Relaxed structures from a DFT study of these cases:
- a C vacancy near the interface of SiO2 on the polar faces of 4H-SiC
- a C vacancy with 4 N in place of 4 Si beside it near the interface of SiO2 on the polar faces of 4H-SiC

They can include metastable forms and reference structures, such as a clean host or a free molecule. Learned potentials proposed many of the starting structures, and made any amorphous part.

A periodic cell (C90H8N4O63Si116), relaxed in r2SCAN:
281
Lattice="11.0972 0 0 -0.4268 11.089 0 -0.8096 0.6209 25.9901" pbc="T T T"
C 4.043 4.643 0.515
C 3.152 7.637 0.638
C 4.922 1.639 0.656
C 0.955 5.312 0.745
C 6.138 6.872 0.719
C 8.258 9.04 0.716
C 10.832 0.125 0.778
C 7.941 1.055 0.756
C 1.866 2.392 0.774
C 9.993 3.063 0.801
C 7.013 3.904 0.798
C 9.168 6.081 0.83
C 0.166 8.302 0.821
C 5.287 9.827 0.801
C 2.3 10.575 0.774
Si 3.609 2.906 1.239
Si 2.737 5.865 1.184
Si 5.716 5.14 1.314
Si 4.859 8.096 1.35
Si 7.016 10.333 1.287
Si 1.44 0.673 1.399
Si 6.576 2.189 1.369
Si 0.585 3.588 1.401
Si 8.718 4.331 1.407
Si 7.834 7.333 1.369
Si 1.879 8.832 1.358
Si 9.965 9.513 1.394
Si 4.016 11.055 1.379
Si 9.615 1.377 1.513
Si -0.241 6.597 1.454
C 2.733 5.858 3.144
C 3.596 2.914 3.17
C 5.704 5.121 3.221
C 4.861 8.085 3.237
C 1.89 8.819 3.25
C 7.017 10.322 3.208
C 1.449 0.681 3.284
C 6.57 2.169 3.259
C 0.595 3.617 3.282
C 8.713 4.368 3.283
C -0.237 6.584 3.309
C 7.854 7.328 3.256
C 9.981 9.533 3.28
C 4.016 11.054 3.263
C 9.58 1.397 3.351
Si 2.317 4.141 3.836
Si 6.159 0.441 3.873
Si 3.164 1.204 3.874
Si 8.277 2.642 3.912
Si 5.274 3.398 3.868
Si 10.423 4.855 3.91
Si 7.413 5.602 3.88
Si 4.43 6.356 3.851
Si 1.482 7.087 3.874
Si 9.562 7.814 3.907
Si 6.573 8.585 3.863
Si 3.592 9.322 3.885
Si 0.603 10.036 3.901
Si 8.705 10.761 3.925
Si 0.185 1.902 3.951
C 2.312 4.146 5.742
C 6.168 0.431 5.761
C 3.162 1.212 5.786
C 0.172 1.895 5.836
C 8.27 2.635 5.796
C 5.259 3.39 5.785
C 10.415 4.86 5.787
C 7.41 5.596 5.779
C 4.437 6.363 5.763
C 1.483 7.095 5.776
C 9.564 7.814 5.788
C 6.575 8.58 5.769
C 3.601 9.332 5.783
C 0.609 10.036 5.797
C 8.703 10.759 5.812
Si 1.475 0.667 6.427
Si 9.54 1.393 6.442
Si 6.547 2.152 6.384
Si 3.556 2.927 6.446
Si 0.61 3.639 6.397
Si 8.702 4.36 6.397
Si 5.693 5.112 6.401
Si 2.746 5.857 6.41
Si -0.232 6.59 6.386
Si 7.844 7.33 6.389
Si 4.873 8.092 6.414
Si 1.909 8.823 6.423
Si 9.995 9.535 6.422
Si 6.999 10.288 6.45
Si 4.035 11.073 6.374
N 3.415 3.021 8.241
C 1.532 0.669 8.32
C 9.526 1.373 8.329
C 6.438 2.038 8.294
C 0.612 3.632 8.268
C 8.691 4.32 8.269
C 5.661 5.055 8.299
C 2.752 5.847 8.313
C -0.219 6.596 8.255
C 7.842 7.316 8.262
C 4.882 8.094 8.314
C 1.958 8.853 8.32
C 10.011 9.533 8.303
C 4.172 11.194 8.267
C 7.013 10.267 8.366
Si 9.149 6.108 8.845
C 5.484 1.101 8.894
Si 1.888 2.411 8.903
Si 10.022 3.092 8.883
Si 6.955 3.819 8.897
Si 1.039 5.355 8.911
Si 6.139 6.819 8.924
Si 0.217 8.325 8.918
Si 8.289 9.035 8.94
Si -0.658 11.261 8.929
Si 3.956 4.535 8.959
Si 3.195 7.566 8.956
Si 5.297 9.84 9.044
Si 2.476 10.587 8.985
Si 7.785 0.896 9.093
N 7.1 4.063 10.59
N 1.743 2.308 10.656
C 10.101 3.119 10.73
C 9.185 6.139 10.689
C 1.072 5.331 10.798
C 6.149 6.811 10.809
C 0.202 8.303 10.798
C 8.238 9.068 10.828
C -0.617 11.25 10.804
C 4.08 4.445 10.935
C 3.195 7.515 10.853
C 2.539 10.506 10.906
C 7.898 1.016 11.038
C 5.112 9.835 10.973
Si 8.763 4.365 11.088
Si 1.551 0.682 11.347
Si 0.752 3.603 11.442
Si 5.859 5.02 11.366
Si -0.231 6.559 11.393
Si 7.878 7.298 11.411
Si 1.922 8.773 11.432
Si 9.999 9.543 11.409
Si 9.678 1.467 11.502
Si 2.749 5.772 11.502
Si 4.88 8.024 11.513
Si 6.898 10.314 11.526
N 3.931 10.622 11.609
C 3.285 3.668 11.932
C 6.823 1.409 11.964
C 8.773 4.333 12.807
C 3.999 10.898 13.126
C 1.506 0.711 13.18
C 6.801 2.097 13.243
C 3.662 3.006 13.229
C 5.901 5.02 13.228
C -0.245 6.53 13.29
C 7.933 7.249 13.304
C 1.891 8.78 13.292
C 10.043 9.559 13.272
C 0.608 3.608 13.37
C 2.807 5.882 13.401
C 4.95 8.006 13.439
C 7.05 10.212 13.38
C 9.657 1.442 13.465
Si 3.212 1.166 13.732
Si 6.133 0.357 13.782
Si 5.451 3.316 13.804
Si 10.248 4.79 13.811
Si 7.696 5.42 13.804
Si 9.633 7.806 13.85
Si 0.66 10.058 13.837
Si 8.461 2.885 13.889
Si 4.598 6.24 13.913
Si 1.439 7.079 13.923
Si 8.754 10.765 13.95
Si 0.288 1.882 13.988
Si 2.263 4.203 13.994
Si 6.693 8.483 14.005
Si 3.566 9.172 14.02
C 8.81 4.416 15.137
O 5.937 0.427 15.426
O 3.088 1.059 15.387
H 1.248 7.16 15.368
O 5.55 3.465 15.454
O 4.871 6.036 15.522
O 9.595 7.939 15.48
O 0.772 10.256 15.471
O 0.566 1.685 15.638
O 1.995 4.429 15.627
O 7.04 8.517 15.636
O 3.352 8.905 15.646
O 8.769 10.508 15.581
Si 1.699 0.574 16.134
Si 8.54 8.992 16.139
H 8.818 4.456 16.223
Si 5.24 4.736 16.426
Si 6.186 0.702 16.999
H 10.435 1.662 17.065
Si 2.459 5.042 17.059
O 2.538 6.655 17.06
Si 3.108 8.176 17.093
O 7.446 1.706 17.207
O 3.926 4.399 17.309
O 6.334 5.105 17.551
O 4.882 1.415 17.676
O 8.848 8.945 17.698
O 6.057 10.355 17.718
O 1.415 11.476 17.733
O 4.559 8.126 17.785
O 10.007 1.432 17.901
O 2.072 9.006 18.026
Si 8.592 2.072 18.301
O 1.574 4.527 18.314
O 8.738 3.696 18.442
O 8.99 6.42 18.623
Si 5.632 9.033 18.564
Si 8.459 7.934 18.892
Si 1.539 10.284 18.87
O 6.845 8.037 18.958
Si 4.586 2.152 19.096
Si 5.921 4.955 19.152
O 3.031 2.548 19.29
O 5.527 3.411 19.375
Si 8.729 5.009 19.4
Si 1.921 3.654 19.65
H 4.863 5.875 19.561
O 0.108 10.053 19.59
O 8.139 1.399 19.709
O 4.979 9.53 19.945
O 7.252 5.186 20.043
O 2.583 10.58 20.095
O 5.023 1.102 20.233
O 0.558 2.944 20.168
O 9.14 8.507 20.228
O 9.815 4.802 20.572
Si 4.125 10.706 20.622
Si -0.96 9.668 20.751
O 2.441 4.612 20.883
Si 8.657 1.115 21.213
Si -0.509 3.545 21.247
O 9.236 10.926 21.232
O 9.529 2.413 21.671
O 1.05 6.663 21.756
O -0.18 9.02 22.022
O 7.349 0.898 22.172
Si 1.64 5.206 22.171
O 4.537 10.629 22.19
O 0.391 4.176 22.463
Si 0.207 7.634 22.741
Si 5.619 11.506 23.041
O 9.969 6.814 23.211
O 2.509 5.458 23.517
O 5.193 1.548 23.798
O 1.152 7.92 24.034
O 8.818 4.484 24.119
O 9.73 2.048 24.327
O 4.154 3.706 24.253
O 5.054 6.011 24.32
O 3.928 8.212 24.287
O 6.665 8.255 24.302
O 6.157 10.664 24.303
O -0.016 11.271 24.347
O 2.612 1.607 24.384
O 2.365 10.136 24.35
O 8.701 10.385 24.351
Si 9.583 5.9 24.484
Si 3.669 5.173 24.618
Si 4.083 2.202 24.752
Si 5.303 7.528 24.839
Si 2.428 8.579 24.776
Si 7.304 9.682 24.85
Si 1.483 11.344 24.92
Si 9.613 11.646 24.901
Si 8.772 3.142 25.062
O 7.412 2.166 25.346
O -0.104 5.679 25.303
O 8.546 6.789 25.371
H 0.968 3.021 25.669
H 6.231 4.512 25.693
H -0.665 8.876 25.716
H 4.445 10.461 25.697

A periodic cell (C90H8N4O63Si116), relaxed in r2SCAN:
281
Lattice="11.0972 0 0 -0.4268 11.089 0 -0.8096 0.6209 25.9901" pbc="T T T"
C 4.047 4.661 0.501
C 4.925 1.657 0.643
C 3.156 7.658 0.627
C 7.945 1.069 0.747
C 0.956 5.328 0.732
C 6.143 6.892 0.704
C 8.263 9.057 0.708
C 10.835 0.142 0.769
C 1.867 2.41 0.758
C 9.993 3.078 0.789
C 7.017 3.92 0.782
C 9.17 6.096 0.82
C 0.17 8.321 0.811
C 5.291 9.846 0.788
C 2.304 10.594 0.761
Si 3.611 2.924 1.222
Si 2.739 5.884 1.166
Si 5.722 5.159 1.295
Si 4.863 8.116 1.335
Si 1.884 8.852 1.346
Si 7.02 10.35 1.278
Si 1.443 0.692 1.385
Si 6.581 2.205 1.353
Si 0.586 3.604 1.386
Si 8.721 4.346 1.395
Si -0.238 6.615 1.44
Si 7.839 7.351 1.357
Si 9.969 9.531 1.386
Si 4.021 11.074 1.365
Si 9.618 1.393 1.504
C 3.599 2.934 3.15
C 2.735 5.883 3.122
C 6.577 2.184 3.243
C 5.711 5.144 3.198
C 7.861 7.35 3.243
C 4.865 8.108 3.223
C 1.895 8.844 3.239
C 7.022 10.342 3.201
C 4.021 11.073 3.249
C 1.452 0.702 3.271
C 9.585 1.416 3.343
C 0.595 3.635 3.266
C 8.718 4.385 3.27
C -0.234 6.605 3.296
C 9.987 9.555 3.273
Si 5.284 3.42 3.837
Si 2.317 4.166 3.806
Si 4.434 6.378 3.826
Si 6.579 8.604 3.85
Si 6.161 0.46 3.864
Si 3.168 1.222 3.855
Si 0.19 1.922 3.941
Si 8.282 2.66 3.902
Si 10.427 4.876 3.896
Si 7.422 5.624 3.859
Si 1.484 7.114 3.856
Si 9.568 7.836 3.898
Si 3.597 9.345 3.874
Si 0.608 10.06 3.893
Si 8.71 10.781 3.918
C 5.272 3.416 5.74
C 2.311 4.176 5.703
C 4.441 6.386 5.734
C 6.168 0.449 5.758
C 3.169 1.232 5.765
C 0.178 1.917 5.832
C 8.274 2.653 5.789
C 10.422 4.885 5.774
C 7.426 5.621 5.752
C 1.483 7.13 5.759
C 9.572 7.841 5.782
C 6.582 8.599 5.755
C 3.607 9.356 5.776
C 0.617 10.067 5.795
C 8.709 10.78 5.804
Si 1.487 0.699 6.424
Si 9.543 1.41 6.441
Si 6.545 2.175 6.367
Si 3.568 2.958 6.377
Si 0.618 3.665 6.38
Si 8.709 4.381 6.381
Si 5.71 5.138 6.354
Si 2.744 5.887 6.371
Si -0.226 6.615 6.377
Si 7.853 7.352 6.376
Si 4.88 8.11 6.395
Si 1.916 8.854 6.413
Si 10.003 9.562 6.42
Si 7.006 10.305 6.44
Si 4.034 11.096 6.378
N 3.453 3.065 8.135
C 5.691 5.083 8.234
C 1.556 0.714 8.344
C 9.531 1.385 8.329
C 6.44 2.058 8.276
C 0.625 3.654 8.252
C 8.702 4.337 8.254
C 2.745 5.884 8.263
C -0.212 6.62 8.252
C 7.854 7.335 8.251
C 4.893 8.102 8.293
C 1.969 8.889 8.33
C 10.028 9.565 8.306
C 7.024 10.274 8.349
C 4.175 11.202 8.294
Si 3.979 4.583 8.843
Si 9.154 6.123 8.836
C 5.527 1.099 8.904
Si 1.968 2.485 8.872
Si 10.032 3.104 8.861
Si 6.957 3.835 8.864
Si 1.045 5.373 8.9
Si 6.148 6.825 8.902
Si 3.206 7.583 8.926
Si 0.224 8.349 8.915
Si 8.302 9.052 8.931
Si -0.636 11.299 8.938
Si 5.316 9.839 9.028
Si 2.48 10.615 8.972
Si 7.761 0.904 9.102
N 7.071 4.057 10.56
C 10.092 3.11 10.712
C 9.182 6.139 10.68
C 2.157 2.531 10.795
C 3.953 4.402 10.755
C 1.059 5.35 10.804
C 6.129 6.777 10.79
C 3.198 7.529 10.823
C 0.223 8.333 10.795
C 8.257 9.071 10.819
C -0.534 11.309 10.818
C 5.122 9.831 10.945
N 2.533 10.489 10.905
C 7.898 1.004 11.05
Si 8.732 4.363 11.075
N 3.52 3.026 11.175
Si 5.769 4.959 11.335
Si 1.648 0.751 11.43
Si 2.77 5.779 11.442
Si -0.237 6.572 11.396
Si 7.864 7.283 11.4
Si 1.941 8.755 11.449
Si 10.024 9.568 11.412
Si 9.685 1.46 11.518
Si 0.659 3.633 11.45
Si 4.885 8.013 11.504
Si 6.909 10.297 11.519
C 3.945 10.514 11.665
C 6.816 1.414 11.967
C 8.756 4.297 12.792
C 1.538 0.633 13.247
C 6.762 2.069 13.248
C 5.849 4.954 13.198
C 3.993 10.85 13.173
C 2.811 5.779 13.34
C -0.257 6.507 13.285
C 7.913 7.214 13.29
C 1.89 8.743 13.29
C 10.025 9.53 13.265
C 0.611 3.586 13.384
C 4.939 7.961 13.423
C 7.035 10.183 13.372
C 9.656 1.419 13.472
C 3.605 2.854 13.742
Si 10.234 4.763 13.812
Si 7.659 5.376 13.777
Si 9.612 7.774 13.844
Si 5.694 11.411 13.809
Si 3.23 1.074 13.924
Si 8.435 2.858 13.894
Si 5.373 3.275 13.892
Si 4.585 6.181 13.884
Si 1.453 7.004 13.888
Si 0.63 9.997 13.872
Si 0.303 1.84 13.999
Si 6.678 8.447 13.998
Si 3.57 9.125 14.032
Si 8.74 10.74 13.95
Si 2.293 4.114 14.077
C 8.794 4.402 15.121
H 1.316 7.104 15.336
O 5.962 0.407 15.449
O 3.064 0.726 15.544
O 5.752 3.51 15.511
O 4.844 6.012 15.5
O 9.569 7.91 15.472
O 0.631 10.141 15.516
O 0.579 1.625 15.648
O 7.019 8.486 15.629
O 3.336 8.842 15.648
O 8.741 10.479 15.579
O 1.869 4.497 15.652
Si 8.517 8.962 16.14
Si 1.61 0.434 16.2
H 8.793 4.449 16.206
Si 5.25 4.742 16.44
Si 6.191 0.69 17.021
H 10.455 1.715 17.094
Si 2.435 5.03 17.072
O 2.532 6.641 17.11
Si 3.11 8.153 17.114
O 7.456 1.683 17.221
O 3.898 4.348 17.246
O 6.273 5.184 17.607
O 4.888 1.414 17.683
O 8.822 8.917 17.701
O 6.053 10.346 17.747
O 4.569 8.109 17.786
O 1.282 11.418 17.806
O 10.017 1.464 17.918
O 2.095 8.998 18.057
Si 8.588 2.075 18.313
O 1.574 4.516 18.343
O 8.698 3.7 18.452
O 8.966 6.41 18.644
Si 5.617 9.023 18.584
Si 8.435 7.922 18.911
Si 1.511 10.239 18.922
O 6.825 8.03 18.994
Si 4.577 2.146 19.1
Si 5.887 4.97 19.199
O 3.019 2.525 19.298
O 5.503 3.416 19.381
Si 8.7 5.003 19.421
O 0.089 9.97 19.633
O 8.141 1.393 19.718
Si 1.917 3.635 19.667
H 4.82 5.861 19.651
O 4.937 9.514 19.954
O 7.23 5.182 20.081
O 2.55 10.573 20.142
O 5.01 1.09 20.235
O 0.552 2.932 20.189
O 9.101 8.488 20.258
O 9.798 4.788 20.581
Si 4.102 10.7 20.637
Si -0.993 9.639 20.787
O 2.441 4.592 20.9
Si 8.653 1.11 21.221
O 9.221 10.915 21.25
Si -0.517 3.539 21.259
O 9.524 2.404 21.685
O 1.049 6.662 21.755
O -0.212 9.013 22.065
O 7.342 0.9 22.174
Si 1.634 5.203 22.174
O 4.531 10.627 22.201
O 0.381 4.181 22.473
Si 0.205 7.624 22.75
Si 5.613 11.511 23.041
O 9.965 6.802 23.203
O 2.503 5.464 23.519
O 5.192 1.56 23.789
O 1.155 7.913 24.038
O 8.803 4.49 24.11
O 4.163 3.723 24.243
O 9.735 2.063 24.321
O 5.055 6.03 24.306
O 3.931 8.232 24.275
O 6.67 8.272 24.289
O 2.357 10.147 24.333
O 8.702 10.402 24.342
O 6.153 10.679 24.308
O -0.016 11.287 24.336
O 2.614 1.623 24.371
Si 9.575 5.9 24.477
Si 3.673 5.188 24.607
Si 4.084 2.218 24.74
Si 5.307 7.547 24.824
Si 2.43 8.592 24.765
Si 7.307 9.698 24.842
Si 1.485 11.359 24.906
Si 9.615 11.661 24.892
Si 8.77 3.151 25.052
O 7.414 2.174 25.336
O -0.11 5.681 25.294
O 8.544 6.799 25.361
H 0.967 3.038 25.654
H 6.238 4.526 25.678
H -0.662 8.897 25.705
H 4.452 10.481 25.685

A periodic cell (C90H8N4O63Si116, charge -2), relaxed in r2SCAN:
281
Lattice="11.0972 0 0 -0.4268 11.089 0 -0.8096 0.6209 25.9901" pbc="T T T"
C 4.031 4.671 0.494
C 4.909 1.665 0.636
C 3.139 7.668 0.622
C 7.925 1.079 0.743
C 1.85 2.419 0.746
C 0.938 5.337 0.723
C 6.125 6.902 0.701
C 8.244 9.068 0.706
C 10.817 0.152 0.765
C 9.974 3.088 0.78
C 6.998 3.928 0.777
C 9.15 6.105 0.81
C 0.151 8.332 0.801
C 5.273 9.854 0.783
C 2.287 10.604 0.753
Si 3.593 2.932 1.221
Si 2.722 5.894 1.166
Si 5.704 5.168 1.3
Si 4.846 8.126 1.341
Si 1.865 8.862 1.346
Si 7 10.36 1.286
Si 1.427 0.703 1.385
Si 6.563 2.213 1.359
Si 0.567 3.614 1.381
Si 8.701 4.356 1.395
Si -0.258 6.625 1.433
Si 7.821 7.361 1.36
Si 9.951 9.541 1.39
Si 4.004 11.082 1.368
Si 9.596 1.403 1.504
C 3.58 2.942 3.138
C 2.716 5.892 3.108
C 6.555 2.192 3.239
C 0.572 3.646 3.248
C 5.692 5.154 3.192
C 7.841 7.361 3.237
C 4.847 8.118 3.218
C 1.876 8.854 3.228
C 7 10.352 3.2
C 4.002 11.082 3.242
C 1.432 0.713 3.26
C 9.56 1.425 3.334
C 8.696 4.394 3.26
C -0.257 6.616 3.28
C 9.964 9.565 3.266
Si 5.263 3.428 3.843
Si 2.295 4.175 3.799
Si 4.415 6.388 3.83
Si 6.138 0.469 3.879
Si 3.15 1.229 3.861
Si 0.165 1.935 3.935
Si 8.258 2.67 3.908
Si 10.405 4.888 3.892
Si 7.404 5.634 3.863
Si 1.462 7.122 3.851
Si 9.548 7.847 3.901
Si 6.559 8.614 3.86
Si 3.578 9.354 3.881
Si 0.587 10.069 3.892
Si 8.688 10.791 3.927
C 5.251 3.423 5.732
C 2.286 4.186 5.678
C 7.407 5.633 5.743
C 4.423 6.395 5.727
C 1.46 7.135 5.735
C 6.143 0.457 5.765
C 3.151 1.238 5.756
C 0.145 1.934 5.805
C 8.248 2.666 5.783
C 10.396 4.899 5.757
C 9.552 7.851 5.776
C 6.562 8.609 5.756
C 3.588 9.362 5.77
C 0.594 10.075 5.776
C 8.685 10.789 5.806
Si 1.453 0.718 6.407
Si 9.516 1.424 6.449
Si 6.522 2.183 6.392
Si 3.541 2.97 6.37
Si 0.593 3.68 6.369
Si 8.689 4.392 6.384
Si 5.692 5.145 6.359
Si 2.72 5.893 6.366
Si -0.244 6.626 6.38
Si 7.835 7.361 6.386
Si 4.861 8.119 6.409
Si 1.894 8.855 6.407
Si 9.986 9.573 6.428
Si 4.011 11.098 6.415
Si 6.981 10.315 6.464
N 3.419 3.084 8.103
C 0.599 3.673 8.224
C 8.687 4.351 8.248
C 5.681 5.096 8.224
C 2.727 5.889 8.238
C -0.225 6.631 8.245
C 1.498 0.738 8.277
C 9.496 1.399 8.325
C 6.424 2.078 8.282
C 7.841 7.342 8.253
C 4.881 8.106 8.299
C 1.947 8.878 8.287
C 10.014 9.573 8.303
C 4.135 11.184 8.324
C 6.998 10.278 8.37
Si 1.934 2.486 8.844
Si 3.969 4.59 8.835
Si 9.148 6.131 8.838
Si -0.245 0.231 8.934
Si 10.017 3.112 8.854
Si 6.937 3.845 8.859
Si 1.034 5.38 8.892
Si 6.134 6.826 8.915
Si 3.19 7.585 8.918
Si 0.226 8.358 8.936
Si 8.294 9.059 8.94
Si 2.373 10.628 8.939
C 5.491 1.113 8.954
Si 7.688 0.922 9.116
Si 5.282 9.852 9.054
N 7.078 4.054 10.557
C 2.123 2.528 10.735
C 10.097 3.121 10.701
C 3.955 4.382 10.724
C 9.197 6.141 10.678
N 2.163 10.535 10.672
C 1.066 5.357 10.792
C 6.142 6.758 10.805
C 3.217 7.513 10.798
C 0.276 8.339 10.809
C 8.291 9.055 10.822
C -0.613 11.333 10.813
N 3.547 2.954 11.018
C 5.238 9.806 11.001
C 7.882 1.022 11.073
Si 8.742 4.369 11.067
Si 5.76 4.931 11.341
Si 1.598 0.739 11.362
Si 0.688 3.631 11.429
Si 2.789 5.763 11.427
Si -0.205 6.601 11.382
Si 7.878 7.274 11.399
Si 10.063 9.56 11.397
Si 9.661 1.478 11.505
Si 4.877 7.985 11.515
Si 2.108 8.897 11.456
Si 6.992 10.295 11.53
C 4.101 10.075 11.939
C 6.808 1.385 12.04
C 8.788 4.3 12.787
C 1.576 0.612 13.217
C 5.868 4.924 13.219
C 4.109 10.79 13.244
C 6.815 2.092 13.302
C 2.833 5.757 13.338
C -0.231 6.502 13.278
C 7.937 7.204 13.293
C 1.907 8.735 13.311
C 10.05 9.522 13.26
C 0.644 3.578 13.375
C 7.089 10.167 13.386
C 9.687 1.417 13.473
C 4.964 7.918 13.454
Si 6.202 0.337 13.807
Si 10.275 4.76 13.796
Si 7.681 5.364 13.775
Si 9.642 7.767 13.833
Si 3.269 1.046 13.927
C 3.655 2.806 13.876
Si 8.482 2.866 13.891
Si 4.602 6.148 13.891
Si 1.479 6.993 13.876
Si 0.655 9.982 13.86
Si 8.783 10.733 13.949
Si 0.347 1.828 13.972
Si 5.389 3.252 13.958
Si 6.703 8.43 14
Si 3.582 9.081 14.047
Si 2.348 4.066 14.07
C 8.835 4.4 15.114
H 1.345 7.072 15.329
O 6.036 0.395 15.465
O 3.094 0.607 15.538
O 4.833 5.994 15.525
O 9.593 7.899 15.47
O 0.61 10.116 15.515
O 0.621 1.609 15.636
O 5.849 3.535 15.57
O 7.043 8.479 15.642
O 8.776 10.476 15.588
O 1.89 4.493 15.652
O 3.367 8.806 15.677
Si 8.547 8.956 16.127
Si 1.628 0.397 16.177
H 8.837 4.446 16.199
Si 5.272 4.744 16.465
Si 6.22 0.688 17.024
H 10.484 1.695 17.073
Si 2.455 5.005 17.064
Si 3.123 8.125 17.127
O 7.487 1.675 17.246
O 2.547 6.616 17.161
O 3.921 4.331 17.279
O 4.917 1.427 17.683
O 6.269 5.221 17.653
O 8.843 8.911 17.699
O 4.575 8.096 17.828
O 6.057 10.351 17.785
O 1.295 11.401 17.796
O 10.06 1.495 17.921
O 2.104 8.974 18.077
Si 8.623 2.078 18.314
O 1.585 4.486 18.339
O 8.707 3.703 18.473
Si 5.628 9.019 18.601
O 8.979 6.41 18.662
Si 8.45 7.926 18.907
Si 1.527 10.233 18.911
O 6.843 8.034 19.012
Si 4.6 2.148 19.098
Si 5.893 4.978 19.233
O 3.04 2.512 19.326
O 5.518 3.419 19.412
Si 8.707 5.005 19.435
O 0.108 9.979 19.646
O 8.181 1.391 19.723
Si 1.93 3.624 19.665
H 4.831 5.855 19.722
O 4.96 9.501 19.986
O 7.244 5.183 20.111
O 2.569 10.573 20.134
O 5.038 1.082 20.227
O 0.568 2.92 20.205
O 9.117 8.495 20.257
O 9.813 4.786 20.591
Si 4.117 10.699 20.633
Si -0.979 9.643 20.788
O 2.443 4.593 20.9
Si 8.667 1.111 21.229
Si -0.504 3.535 21.265
O 9.234 10.914 21.267
O 9.537 2.403 21.699
O 1.04 6.659 21.752
O -0.206 9.014 22.07
O 7.346 0.907 22.173
Si 1.637 5.204 22.172
O 4.527 10.642 22.205
O 0.39 4.178 22.481
Si 0.198 7.619 22.751
Si 5.61 11.528 23.04
O 9.95 6.804 23.193
O 2.502 5.477 23.514
O 5.185 1.582 23.776
O 1.147 7.905 24.038
O 8.788 4.493 24.097
O 4.148 3.732 24.237
O 9.712 2.07 24.319
O 5.044 6.042 24.3
O 3.915 8.241 24.27
O 6.649 8.29 24.284
O 2.328 10.148 24.321
O 8.688 10.41 24.339
O 6.145 10.699 24.308
O -0.031 11.306 24.329
O 2.61 1.622 24.358
Si 9.555 5.905 24.472
Si 3.664 5.197 24.612
Si 4.074 2.227 24.739
Si 5.29 7.558 24.828
Si 2.414 8.598 24.769
Si 7.292 9.711 24.848
Si 1.47 11.367 24.904
Si 9.6 11.67 24.896
Si 8.749 3.159 25.051
O 7.391 2.185 25.327
O -0.129 5.694 25.282
O 8.517 6.8 25.347
H 0.951 3.046 25.642
H 6.217 4.531 25.674
H -0.682 8.913 25.696
H 4.436 10.489 25.681
